Relaxed structures from a DFT study of the asymmetric 103° grain boundary (1 3 -3)/(2 0 -3) in C54 TiSi2

They can include metastable forms and reference structures, such as a clean host or a free molecule. Learned potentials proposed many of the starting structures, and made any amorphous part.

A form of the boundary (144 Si and 72 Ti atoms), relaxed in r2SCAN:
216
Lattice="8.2835 0 -0.0006 4.0495 11.0759 -0.0069 -1.39 -0.6394 33.1819" pbc="T T T"
Si 2.073 0.225 0.197
Si 4.131 2.115 0.248
Ti 6.185 3.932 0.23
Si 8.24 5.765 0.199
Si 10.292 7.669 0.246
Ti 4.065 9.478 0.211
Si 6.226 1.769 1.591
Si 8.29 3.675 1.622
Ti 2.059 5.507 1.604
Si 4.109 7.334 1.576
Si 6.159 9.224 1.616
Ti 8.216 11.042 1.609
Ti 2.086 2.284 2.046
Si 4.142 4.113 2.015
Ti 8.251 7.848 2.043
Si 10.316 9.671 2.023
Si 8.317 0.47 2.076
Si 6.195 6.026 2.057
Si 2.116 0.14 3.429
Ti 6.244 3.866 3.417
Si 8.3 5.687 3.384
Si 10.354 7.59 3.435
Si 4.18 2.025 3.455
Ti 4.111 9.408 3.481
Si 8.343 2.463 3.83
Ti 4.152 6.205 3.842
Si 6.214 8.047 3.815
Ti 6.268 0.652 3.891
Si 2.098 4.367 3.88
Si 8.273 9.932 3.89
Si 4.213 4.043 5.15
Si 6.269 6.014 5.22
Si 0.092 0.429 5.334
Ti 8.296 7.789 5.257
Si 10.349 9.579 5.28
Ti 2.121 2.242 5.353
Ti 8.34 4.527 5.636
Si 4.198 0.826 5.71
Si 6.28 2.715 5.691
Si 10.439 6.458 5.654
Ti 6.207 10.049 5.697
Si 4.161 8.283 5.821
Si 2.14 4.411 6.906
Si 8.356 2.323 7.048
Ti 4.267 6.054 7.097
Si 6.27 7.826 7.057
Si 8.375 9.781 7.059
Ti 6.258 0.605 7.196
Si 6.468 4.722 7.269
Ti 4.3 3.044 7.448
Si 8.39 6.585 7.441
Si 4.018 10.193 7.515
Ti 10.422 8.367 7.577
Si 6.275 10.552 8.236
Si 2.128 2.117 8.317
Si 4.302 0.953 8.814
Si 6.381 2.631 8.836
Ti 8.445 4.485 8.975
Si 2.842 4.562 9.095
Si 5.256 4.75 9.221
Si 3.586 6.996 9.383
Ti 8.378 1.182 9.478
Ti 6.429 6.901 9.469
Si 9.259 7.007 9.567
Ti 8.543 9.54 9.8
Si 11.281 9.474 9.757
Si 5.866 9.277 10.187
Si 5.942 0.705 10.437
Ti 2.524 0.63 10.539
Ti 4.355 2.995 10.791
Si 1.6 2.97 10.855
Si 7.296 3.039 10.987
Si 7.784 5.427 11.294
Ti 2.297 5.46 11.32
Si 5.117 5.437 11.464
Ti 4.372 7.851 11.729
Si 7.222 7.805 11.775
Si 9.868 7.87 11.813
Si 7.9 10.176 12.223
Ti 10.699 10.211 12.201
Si 5.111 10.264 12.23
Ti 0.297 1.524 12.68
Si 5.771 1.515 12.732
Si 3.152 1.522 12.751
Si 3.695 3.909 13.145
Si 1.008 3.91 13.153
Ti 6.501 3.931 13.174
Si 3.058 6.303 13.608
Ti 8.552 6.311 13.592
Si 5.778 6.324 13.667
Si 3.708 8.68 14.062
Ti 6.51 8.708 14.058
Si 9.298 8.692 14.095
Si 1.685 -0.001 14.536
Ti 4.482 -0.005 14.539
Si 7.284 -0.003 14.529
Ti 2.392 2.4 14.991
Si 5.177 2.395 15.006
Si 7.88 2.393 14.981
Si 1.627 4.78 15.449
Ti 4.418 4.778 15.438
Si 7.231 4.778 15.455
Ti 2.363 7.169 15.902
Si 5.147 7.168 15.913
Si 7.85 7.163 15.898
Si 7.187 9.549 16.361
Si 9.889 9.55 16.376
Ti 4.388 9.55 16.362
Si 1.052 0.867 16.805
Si 3.754 0.868 16.82
Ti 6.553 0.866 16.82
Si 5.794 3.249 17.268
Ti 8.578 3.247 17.28
Si 3.091 3.254 17.283
Si 3.71 5.639 17.726
Ti 6.523 5.639 17.744
Si 9.314 5.636 17.733
Si 3.061 8.024 18.2
Si 5.764 8.022 18.176
Ti 8.549 8.016 18.19
Ti 6.459 10.422 18.643
Si 9.256 10.417 18.646
Si 3.656 10.419 18.653
Si 1.643 1.725 19.086
Ti 4.431 1.709 19.123
Si 7.232 1.737 19.119
Si 5.163 4.092 19.514
Ti 2.389 4.106 19.59
Si 7.883 4.114 19.574
Ti 4.44 6.486 20.007
Si 7.246 6.508 20.037
Si 9.933 6.507 20.028
Si 5.169 8.901 20.449
Si 7.789 8.894 20.43
Ti 10.644 8.892 20.501
Ti 0.242 0.206 20.98
Si 3.041 0.241 20.958
Si 5.83 0.152 20.951
Si 1.073 2.547 21.368
Si 3.719 2.612 21.406
Ti 6.569 2.566 21.453
Si 5.824 4.98 21.717
Si 3.157 4.99 21.888
Ti 8.644 4.957 21.861
Si 3.644 7.378 22.194
Si 9.341 7.447 22.327
Ti 6.585 7.422 22.39
Ti 8.417 9.786 22.642
Si 4.998 9.712 22.745
Si 5.075 1.139 22.995
Si -0.34 0.943 23.425
Ti 2.398 0.877 23.382
Si 1.682 3.41 23.614
Ti 4.511 3.516 23.712
Ti 2.563 9.234 23.703
Si 7.354 3.42 23.799
Si 5.685 5.667 23.961
Si 8.099 5.854 24.087
Ti 2.495 5.932 24.206
Si 4.56 7.785 24.346
Si 6.639 9.464 24.367
Si 4.665 -0.135 24.945
Si 8.813 8.3 24.865
Ti 0.519 2.05 25.605
Si 6.923 0.224 25.666
Si 2.551 3.831 25.741
Ti 6.641 7.373 25.734
Si 4.473 5.694 25.912
Ti 4.683 9.811 25.986
Si 2.565 0.636 26.122
Si 4.671 2.59 26.125
Ti 6.674 4.363 26.084
Si 2.585 8.094 26.133
Si 8.8 6.006 26.275
Si 6.78 2.133 27.361
Ti 4.733 0.367 27.485
Si 0.502 3.959 27.527
Ti 2.601 5.889 27.546
Si 4.661 7.702 27.49
Si 6.742 9.59 27.472
Ti 8.82 8.175 27.828
Si 10.849 9.988 27.848
Si 0.592 0.838 27.901
Ti 2.645 2.627 27.925
Si 4.672 4.403 27.962
Si 6.728 6.373 28.031
Si 2.668 0.485 29.292
Ti 6.789 4.211 29.34
Si 8.843 6.049 29.302
Ti 4.673 9.764 29.29
Si 4.727 2.37 29.367
Si 2.598 7.954 29.351
Ti 6.83 1.009 29.701
Si 0.587 2.826 29.747
Si 6.761 8.392 29.726
Si 2.641 4.73 29.798
Ti 4.697 6.551 29.764
Si 8.825 10.276 29.752
Ti 2.69 2.569 31.139
Si 4.746 4.391 31.125
Ti 8.855 8.132 31.135
Si 2.623 9.947 31.106
Si 0.625 0.746 31.159
Si 6.799 6.304 31.167
Si 4.782 1.193 31.566
Si 6.832 3.083 31.605
Ti 8.882 4.91 31.577
Si 2.651 6.742 31.559
Si 4.715 8.647 31.591
Ti 6.774 10.45 31.566
Si 0.649 2.748 32.936
Si 6.81 8.301 32.934
Ti 6.875 0.939 32.971
Si 2.7 4.651 32.982
Ti 4.756 6.485 32.952
Si 8.867 10.192 32.984

A form of the boundary (136 Si and 68 Ti atoms), relaxed in r2SCAN:
204
Lattice="8.2835 0 0.0028 4.0495 11.0759 -0.0019 2.5044 1.1753 31.2866" pbc="T T T"
Si 6.213 0.216 0.213
Si 8.265 2.1 0.239
Ti 2.038 3.928 0.22
Si 4.096 5.754 0.206
Si 6.151 7.662 0.232
Ti 8.209 9.483 0.212
Si 2.077 1.77 1.582
Si 4.138 3.661 1.643
Ti 6.199 5.499 1.608
Si 8.255 7.323 1.551
Si 10.305 9.225 1.624
Ti 12.348 11.05 1.63
Si 8.283 4.11 2.001
Ti 4.106 7.845 2.033
Si 6.173 9.703 2
Si 4.172 0.499 2.084
Ti 6.219 2.276 2.059
Si 10.338 6.024 2.054
Si 8.309 2.06 3.434
Ti 2.091 3.867 3.436
Si 4.169 5.665 3.352
Si 6.227 7.63 3.371
Ti 8.275 9.415 3.415
Si 6.248 0.14 3.488
Ti 8.284 6.167 3.812
Ti 2.119 0.678 3.889
Si 4.179 2.418 3.901
Si 6.248 4.324 3.901
Si 10.38 8.053 3.856
Si 4.153 9.917 3.913
Si 10.379 5.958 5.094
Ti 4.213 7.744 5.248
Si 6.331 9.584 5.214
Si 8.361 4.047 5.278
Si 4.171 0.343 5.408
Ti 6.213 2.202 5.452
Si 6.378 6.417 5.478
Ti 4.179 4.565 5.64
Si 8.326 8.187 5.574
Si 8.376 0.948 5.66
Si 2.083 2.733 5.683
Ti 10.382 10.018 5.772
Si 4.448 9.912 6.831
Si 6.303 4.326 6.94
Si 3.994 2.509 7.131
Ti 8.331 6.127 7.148
Ti 2.092 0.638 7.186
Si 2.619 5.754 7.334
Si 4.98 6.366 7.34
Ti 6.325 8.473 7.544
Ti 8.314 2.896 7.612
Si 11.447 8.206 7.565
Si 9.085 8.671 7.75
Si 7.226 0.413 7.875
Ti 8.71 11.188 7.987
Si 5.876 2.436 8.554
Si 2.257 2.481 9
Ti 4.257 4.598 8.991
Si 9.596 4.701 9.037
Si 7.085 4.729 9.13
Si 7.647 7.123 9.448
Ti 10.428 7.078 9.503
Si 5.003 7.082 9.588
Ti 4.261 9.543 9.738
Si 6.98 9.615 9.721
Si 9.781 9.534 9.965
Si 3.825 0.691 10.384
Ti 6.537 0.821 10.354
Si 9.197 0.822 10.36
Si 5.672 3.183 10.891
Ti 8.434 3.2 10.856
Si 3.167 3.191 11.003
Si 3.551 5.593 11.298
Ti 6.364 5.607 11.33
Si 9.158 5.582 11.339
Ti 8.425 7.994 11.728
Si 11.235 7.987 11.738
Si 5.662 8.016 11.783
Ti 6.4 10.393 12.139
Si 11.886 10.339 12.159
Si 9.196 10.355 12.235
Si 1.547 1.665 12.67
Ti 4.359 1.655 12.67
Si 7.162 1.659 12.683
Si 7.738 4.064 13.143
Ti 10.532 4.074 13.147
Si 5.061 4.067 13.171
Ti 4.307 6.465 13.574
Si 7.111 6.461 13.593
Si 9.794 6.466 13.601
Si 7.737 8.843 14.032
Si 5.033 8.854 14.042
Ti 10.538 8.852 14.031
Si 7.064 11.217 14.493
Si 9.764 11.222 14.511
Ti 12.545 11.223 14.489
Si 3.614 2.537 14.957
Ti 6.424 2.541 14.962
Si 9.217 2.533 14.965
Si 2.977 4.93 15.422
Si 5.67 4.926 15.43
Ti 8.464 4.92 15.42
Ti 6.384 7.321 15.866
Si 9.178 7.316 15.856
Si 11.871 7.312 15.864
Si 5.631 9.709 16.322
Ti 8.424 9.701 16.324
Si 11.234 9.705 16.33
Ti 2.303 1.019 16.797
Si 5.084 1.02 16.775
Si 7.784 1.025 16.793
Si 9.815 3.388 17.245
Ti 4.31 3.39 17.255
Si 7.111 3.399 17.254
Si 5.054 5.776 17.685
Si 7.737 5.781 17.693
Ti 10.541 5.777 17.712
Ti 4.316 8.168 18.139
Si 7.11 8.178 18.144
Si 9.787 8.175 18.115
Si 7.686 10.583 18.603
Ti 10.489 10.587 18.616
Si 13.301 10.577 18.616
Ti 8.448 1.849 19.148
Si 2.962 1.903 19.127
Si 5.652 1.887 19.051
Si 9.186 4.226 19.503
Si 3.613 4.255 19.548
Ti 6.423 4.248 19.558
Si 5.69 6.66 19.947
Ti 8.484 6.635 19.956
Si 11.297 6.649 19.988
Si 11.681 9.051 20.283
Ti 6.414 9.042 20.43
Si 9.176 9.059 20.396
Si 5.651 11.42 20.926
Ti 8.311 11.421 20.933
Si 11.023 11.551 20.902
Si 5.067 2.708 21.321
Ti 10.587 2.699 21.548
Si 7.868 2.627 21.565
Si 9.845 5.16 21.698
Si 7.201 5.119 21.838
Ti 4.42 5.164 21.784
Si 5.252 7.541 22.25
Si 7.763 7.513 22.156
Ti 10.591 7.644 22.295
Si 12.591 9.761 22.286
Si 8.972 9.806 22.732
Ti 6.138 1.054 23.299
Si 7.622 11.829 23.411
Si 5.763 3.571 23.536
Ti 8.523 3.769 23.742
Si 3.401 4.036 23.721
Ti 6.534 9.346 23.674
Si 9.868 5.876 23.946
Si 12.229 6.488 23.952
Ti 6.517 6.115 24.138
Ti 12.756 11.604 24.1
Si 10.854 9.733 24.155
Si 8.545 7.916 24.347
Si 10.4 2.33 24.455
Ti 4.466 2.224 25.514
Ti 10.669 7.677 25.646
Si 12.765 9.509 25.603
Si 6.472 11.294 25.626
Si 6.522 4.055 25.712
Si 8.47 5.825 25.808
Ti 8.635 10.039 25.834
Si 10.677 11.899 25.878
Ti 10.635 4.498 26.038
Si 6.487 8.195 26.009
Si 8.517 2.658 26.072
Si 4.469 6.284 26.193
Si 10.695 2.325 27.373
Si 4.468 4.189 27.431
Si 8.6 7.918 27.385
Si 10.669 9.824 27.385
Ti 12.729 11.564 27.397
Ti 6.564 6.075 27.474
Ti 12.757 8.375 27.85
Si 8.6 12.102 27.798
Ti 6.573 2.827 27.872
Si 8.621 4.611 27.915
Si 10.679 6.576 27.934
Si 6.539 10.182 27.852
Si 4.51 6.218 29.232
Ti 8.629 9.966 29.227
Si 10.676 11.743 29.202
Si 8.675 2.539 29.286
Ti 10.742 4.397 29.254
Si 6.565 8.131 29.285
Si 10.71 8.581 29.644
Ti 2.5 1.192 29.656
Si 4.542 3.017 29.662
Si 6.593 4.919 29.736
Ti 8.649 6.743 29.678
Si 12.771 10.472 29.704
Si 6.583 10.142 31.047
Ti 6.639 2.759 31.074
Si 8.697 4.579 31.055
Si 10.752 6.487 31.08
Ti 12.81 8.314 31.066
Si 8.635 12.026 31.074

A form of the boundary (140 Si and 70 Ti atoms), relaxed in r2SCAN:
210
Lattice="8.2835 0 0.0075 4.0495 11.0759 0.0007 -3.6945 0.2244 32.1958" pbc="T T T"
Si 3.103 1.73 0.71
Ti 5.157 3.553 0.695
Si 7.211 5.367 0.674
Si 9.275 7.261 0.707
Ti 11.33 9.092 0.688
Si 5.1 10.909 0.67
Ti 5.193 0.354 1.13
Si 7.247 2.176 1.11
Ti 3.079 5.885 1.132
Si 5.136 7.703 1.112
Si 9.302 4.065 1.151
Si 7.186 9.606 1.156
Si 7.294 0.106 2.525
Ti 1.053 1.926 2.532
Si 3.113 3.727 2.494
Ti 7.234 7.446 2.522
Si 9.292 9.274 2.476
Si 5.175 5.617 2.552
Si 3.156 0.557 2.92
Si 9.321 6.069 2.921
Si 5.209 2.446 2.987
Ti 7.256 4.23 2.962
Si 3.091 7.978 2.971
Ti 5.147 9.798 2.957
Ti 5.26 0.293 4.331
Si 1.069 4.008 4.335
Si 5.195 7.618 4.271
Si 7.262 9.544 4.316
Si 7.282 2.1 4.389
Ti 3.125 5.824 4.351
Ti 9.325 8.124 4.737
Si 3.129 10.017 4.749
Si 1.139 0.813 4.814
Ti 3.165 2.62 4.797
Si 5.221 4.362 4.803
Si 7.272 6.285 4.807
Si 3.306 0.461 6.149
Si 9.364 5.993 6.138
Si 3.158 7.984 6.093
Ti 5.244 9.726 6.128
Si 5.212 2.285 6.328
Ti 7.266 4.159 6.369
Ti 5.208 6.475 6.533
Si 7.353 8.384 6.523
Si 9.342 10.126 6.474
Si 1.15 2.876 6.562
Si 3.123 4.683 6.612
Ti 7.377 0.919 6.672
Si 1.439 0.752 7.809
Si 7.304 6.341 7.857
Si 5.07 4.401 8.04
Ti 9.389 8.07 8.048
Ti 3.146 2.578 8.117
Si 3.306 6.774 8.124
Si 5.48 8.37 8.251
Si 4.032 10.184 8.367
Ti 1.117 4.928 8.472
Ti 7.359 10.344 8.453
Si 10.05 10.599 8.675
Si 0.05 2.422 8.779
Ti 5.754 2.037 8.904
Si 6.962 4.383 9.46
Si 3.267 4.41 9.921
Ti 5.277 6.504 9.9
Si 8.064 6.676 10.029
Si 2.276 6.676 10.125
Ti 3.227 8.981 10.363
Si 6.084 8.995 10.448
Si 8.691 9.031 10.362
Ti 1.241 0.389 10.629
Si 3.964 0.436 10.636
Si 6.778 0.354 10.875
Si 4.824 2.607 11.27
Si 1.957 2.721 11.288
Ti 7.555 2.729 11.273
Ti 1.172 5.116 11.76
Si 6.7 5.101 11.799
Si 4.192 5.116 11.912
Si 4.592 7.511 12.202
Ti 7.391 7.528 12.245
Si 1.892 7.515 12.339
Si 3.969 9.888 12.633
Ti 9.446 9.915 12.643
Si 6.676 9.927 12.688
Si 0.587 1.168 13.064
Ti 3.387 1.221 13.055
Si 6.178 1.191 13.136
Si -0.093 3.564 13.593
Si 2.58 3.577 13.578
Ti 5.39 3.566 13.567
Ti 3.281 5.99 14.064
Si 6.095 5.983 14.085
Si 8.759 5.973 14.061
Si 2.561 8.385 14.547
Ti 5.334 8.382 14.492
Si 8.138 8.383 14.516
Ti 3.291 10.763 14.943
Si 8.769 10.758 14.95
Si 6.063 10.759 14.956
Ti 1.245 2.049 15.397
Si 4.037 2.05 15.402
Si 6.745 2.051 15.41
Si 1.966 4.444 15.857
Si 4.645 4.446 15.86
Ti 7.453 4.45 15.864
Ti 1.215 6.842 16.335
Si 4.023 6.846 16.34
Si 6.702 6.848 16.342
Si 1.923 9.241 16.789
Si 4.631 9.241 16.797
Ti 7.423 9.243 16.802
Si -0.101 0.534 17.25
Si 2.605 0.532 17.243
Ti 5.377 0.529 17.256
Si 0.53 2.909 17.683
Ti 3.334 2.91 17.707
Si 6.107 2.907 17.652
Si -0.091 5.319 18.139
Si 2.573 5.309 18.114
Ti 5.387 5.301 18.135
Ti 3.278 7.726 18.632
Si 6.088 7.715 18.621
Si 8.761 7.728 18.606
Si 2.49 10.1 19.063
Ti 5.28 10.071 19.144
Si 8.081 10.124 19.135
Si 1.992 1.365 19.511
Ti -0.779 1.377 19.556
Si 4.699 1.403 19.566
Si 6.775 3.776 19.86
Ti 1.277 3.764 19.954
Si 4.076 3.78 19.998
Si 4.476 6.175 20.288
Si 1.968 6.191 20.4
Ti 7.496 6.176 20.439
Ti 1.112 8.563 20.926
Si 6.711 8.571 20.912
Si 3.844 8.684 20.93
Si 1.89 10.938 21.325
Si 4.703 10.856 21.563
Ti 7.426 10.903 21.57
Si -0.023 2.26 21.837
Si 2.584 2.296 21.751
Ti 5.441 2.311 21.836
Si 6.391 4.615 22.074
Si 0.604 4.616 22.17
Ti 3.391 4.788 22.299
Si 5.401 6.882 22.278
Si 1.706 6.909 22.74
Ti 2.914 9.254 23.295
Si 8.618 8.869 23.421
Si -1.382 0.693 23.524
Ti 1.309 0.947 23.746
Ti 7.551 6.363 23.727
Si 4.636 1.108 23.832
Si 3.188 2.922 23.949
Si 5.361 4.517 24.075
Ti 5.522 8.713 24.082
Ti -0.721 3.221 24.151
Si 3.598 6.89 24.159
Si 1.364 4.951 24.342
Si 7.228 10.54 24.39
Ti 1.291 10.373 25.527
Si 5.545 6.608 25.587
Si 7.517 8.415 25.637
Si -0.674 1.166 25.725
Si 1.315 2.908 25.676
Ti 3.46 4.817 25.666
Ti 1.401 7.133 25.83
Si 3.455 9.007 25.871
Ti 3.424 1.566 26.072
Si 5.51 3.307 26.106
Si -0.696 5.299 26.062
Si 5.362 10.831 26.051
Si -2.745 1.275 27.442
Si 1.396 5.006 27.392
Si 3.447 6.93 27.396
Ti 5.503 8.672 27.402
Si 7.529 10.479 27.385
Ti -0.657 3.168 27.462
Ti 5.542 5.468 27.849
Si 1.386 9.191 27.811
Si 1.406 1.748 27.883
Si 3.472 3.674 27.928
Si 7.599 7.284 27.864
Ti 3.407 10.999 27.868
Ti 3.521 1.494 29.242
Si 5.577 3.314 29.228
Ti 1.412 7.061 29.237
Si 3.459 8.845 29.212
Si -0.653 5.222 29.279
Si 5.512 10.734 29.279
Si 3.493 5.675 29.647
Si -0.624 2.018 29.723
Ti 1.434 3.846 29.677
Si 5.555 7.565 29.705
Ti 7.615 9.366 29.668
Si 1.374 11.186 29.674
Si 1.482 1.685 31.043
Si -0.634 7.227 31.048
Si 3.532 3.589 31.087
Ti 5.589 5.407 31.068
Si 1.421 9.116 31.089
Ti 3.475 10.938 31.069
Si 3.568 0.383 31.529
Ti -2.662 2.2 31.511
Si -0.608 4.03 31.493
Si 1.457 5.924 31.525
Ti 3.511 7.738 31.504
Si 5.565 9.561 31.489

A form of the boundary (144 Si and 72 Ti atoms), relaxed in r2SCAN:
216
Lattice="8.2835 0 0.0028 4.0495 11.0759 -0.0022 -1.4867 -0.4423 33.2764" pbc="T T T"
Si 2.074 0.227 0.202
Si 4.13 2.114 0.249
Ti 6.182 3.932 0.228
Si 8.24 5.764 0.197
Si 10.293 7.669 0.245
Ti 4.065 9.481 0.211
Si 6.224 1.77 1.592
Si 8.287 3.672 1.62
Ti 2.057 5.507 1.602
Si 4.109 7.334 1.573
Si 6.161 9.226 1.612
Ti 8.218 11.044 1.611
Ti 2.085 2.287 2.049
Si 4.138 4.107 2.014
Ti 8.249 7.846 2.04
Si 10.317 9.675 2.019
Si 8.317 0.479 2.079
Si 6.193 6.016 2.057
Si 2.122 0.141 3.428
Ti 6.238 3.845 3.42
Si 8.301 5.681 3.376
Si 10.35 7.593 3.432
Si 4.174 2.025 3.464
Ti 4.116 9.414 3.47
Si 8.345 2.476 3.834
Ti 4.144 6.205 3.838
Si 6.209 8.042 3.805
Ti 6.271 0.66 3.896
Si 2.095 4.369 3.88
Si 8.275 9.941 3.896
Si 4.202 4.045 5.157
Si 6.266 5.963 5.165
Ti 8.297 7.782 5.242
Si 0.114 0.445 5.336
Si 10.371 9.58 5.255
Ti 2.112 2.258 5.362
Ti 8.334 4.54 5.645
Si 4.188 0.846 5.744
Si 6.268 2.702 5.724
Si 2.145 6.444 5.652
Ti 6.222 10.034 5.687
Si 4.154 8.269 5.779
Si 2.113 4.412 6.949
Si 6.258 7.725 6.942
Si 8.423 9.805 7.014
Si 8.354 2.343 7.086
Ti 4.245 6.066 7.096
Si 6.438 4.689 7.241
Ti 6.283 0.58 7.27
Si 8.394 6.604 7.441
Si 4.149 10.191 7.425
Ti 4.274 3.087 7.475
Ti 10.443 8.399 7.546
Si 6.416 9.693 8.332
Si 2.092 2.157 8.397
Si 4.178 0.905 8.714
Si 6.308 2.68 8.903
Ti 8.413 4.557 9
Si 2.849 4.635 9.127
Si 5.303 4.873 9.242
Si 3.534 7.049 9.401
Ti 8.29 1.294 9.548
Ti 6.324 7.181 9.484
Si 11.063 9.967 9.482
Si 9.246 7.099 9.575
Ti 8.561 9.618 9.837
Si 5.002 9.715 10.184
Ti 2.474 0.695 10.547
Si 5.71 0.841 10.532
Ti 4.321 3.11 10.828
Si 1.579 3.055 10.887
Si 7.277 3.176 11.03
Ti 2.264 5.562 11.348
Si 7.749 5.578 11.306
Si 5.061 5.529 11.508
Ti 4.353 7.917 11.836
Si 7.126 7.976 11.765
Si 9.844 7.991 11.828
Ti 10.693 10.331 12.223
Si 7.851 10.278 12.256
Si 5.161 10.348 12.411
Ti 0.259 1.63 12.733
Si 3.089 1.613 12.785
Si 5.76 1.623 12.808
Si 0.964 4.023 13.184
Si 3.652 4.001 13.189
Ti 6.466 4.041 13.212
Ti 8.504 6.426 13.615
Si 3.017 6.398 13.652
Si 5.734 6.426 13.708
Si 3.663 8.782 14.128
Ti 6.474 8.805 14.113
Si 9.258 8.796 14.115
Si 1.664 0.107 14.644
Ti 4.441 0.098 14.579
Si 7.246 0.097 14.575
Ti 2.348 2.508 15.037
Si 7.845 2.499 15.029
Si 5.127 2.501 15.056
Si 1.577 4.886 15.491
Ti 4.371 4.88 15.485
Si 7.186 4.881 15.499
Ti 2.323 7.268 15.949
Si 7.818 7.26 15.942
Si 5.104 7.266 15.963
Si 7.155 9.649 16.416
Si 9.855 9.647 16.395
Ti 4.348 9.654 16.42
Si 1.002 0.976 16.881
Si 3.702 0.973 16.86
Ti 6.51 0.969 16.857
Si 3.04 3.363 17.334
Si 5.753 3.357 17.314
Ti 8.535 3.355 17.328
Si 3.671 5.742 17.778
Ti 6.486 5.743 17.792
Si 9.281 5.737 17.786
Si 3.013 8.123 18.248
Si 5.731 8.122 18.221
Ti 8.509 8.115 18.24
Si 9.194 10.516 18.632
Si 3.611 10.526 18.702
Ti 6.417 10.525 18.698
Si 7.195 1.841 19.149
Si 1.6 1.827 19.161
Ti 4.384 1.817 19.164
Si 5.124 4.197 19.568
Si 7.84 4.224 19.625
Ti 2.354 4.196 19.662
Ti 4.392 6.582 20.065
Si 7.206 6.622 20.088
Si 9.893 6.6 20.093
Si 5.098 9 20.469
Si 7.768 9.009 20.492
Ti 10.598 8.992 20.544
Si 5.697 0.275 20.866
Si 3.007 0.345 21.021
Ti 0.165 0.292 21.054
Si 1.014 2.632 21.449
Ti 6.504 2.706 21.44
Si 3.732 2.647 21.512
Si 5.796 5.094 21.769
Ti 8.594 5.061 21.929
Si 3.108 5.044 21.971
Si 3.581 7.447 22.247
Ti 6.537 7.513 22.449
Si 9.278 7.568 22.389
Si 5.147 9.782 22.744
Ti 8.384 9.928 22.73
Si 5.856 0.908 23.093
Ti 2.297 1.005 23.44
Si 1.611 3.524 23.702
Ti 2.568 9.328 23.729
Si -0.205 0.656 23.795
Ti 4.533 3.441 23.793
Si 7.323 3.574 23.876
Si 5.555 5.75 24.035
Si 8.009 5.988 24.15
Ti 2.445 6.065 24.277
Si 4.549 7.943 24.374
Si 6.68 9.718 24.562
Si 4.442 0.93 24.945
Si 8.766 8.466 24.88
Ti 0.415 2.224 25.731
Si 2.463 4.019 25.835
Ti 6.584 7.536 25.802
Si 6.708 0.432 25.852
Si 4.42 5.934 26.036
Ti 4.575 10.043 26.007
Ti 6.612 4.556 26.181
Si 2.503 8.28 26.191
Si 2.435 0.818 26.263
Si 4.599 2.898 26.335
Si 8.744 6.211 26.328
Si 6.704 2.353 27.497
Si 6.669 9.777 27.533
Ti 4.636 0.589 27.59
Si 0.429 4.179 27.622
Ti 2.523 6.083 27.632
Si 4.59 7.92 27.553
Ti 8.745 8.365 27.915
Si 10.744 10.178 27.94
Si 0.487 1.042 28.021
Ti 2.56 2.841 28.034
Si 4.592 4.66 28.111
Si 6.656 6.578 28.119
Si 2.583 0.682 29.38
Ti 6.714 4.418 29.439
Si 8.763 6.254 29.397
Si 2.513 8.147 29.442
Ti 4.587 9.963 29.38
Si 4.649 2.581 29.472
Ti 6.741 1.209 29.807
Si 0.507 3.029 29.845
Si 6.683 8.598 29.813
Si 8.735 10.482 29.849
Si 2.557 4.942 29.9
Ti 4.619 6.777 29.856
Ti 2.609 2.776 31.237
Si 4.665 4.607 31.22
Ti 8.773 8.336 31.228
Si 2.541 10.143 31.197
Si 0.541 0.948 31.258
Si 6.719 6.515 31.263
Ti 2.64 -0.421 31.665
Si 4.696 1.397 31.664
Si 6.748 3.289 31.704
Ti 8.8 5.116 31.675
Si 2.571 6.951 31.657
Si 4.633 8.853 31.685
Si 0.565 2.954 33.032
Ti 4.676 6.69 33.049
Si 6.728 8.509 33.027
Ti 6.792 1.142 33.066
Si 2.617 4.859 33.08
Si 8.783 10.395 33.075
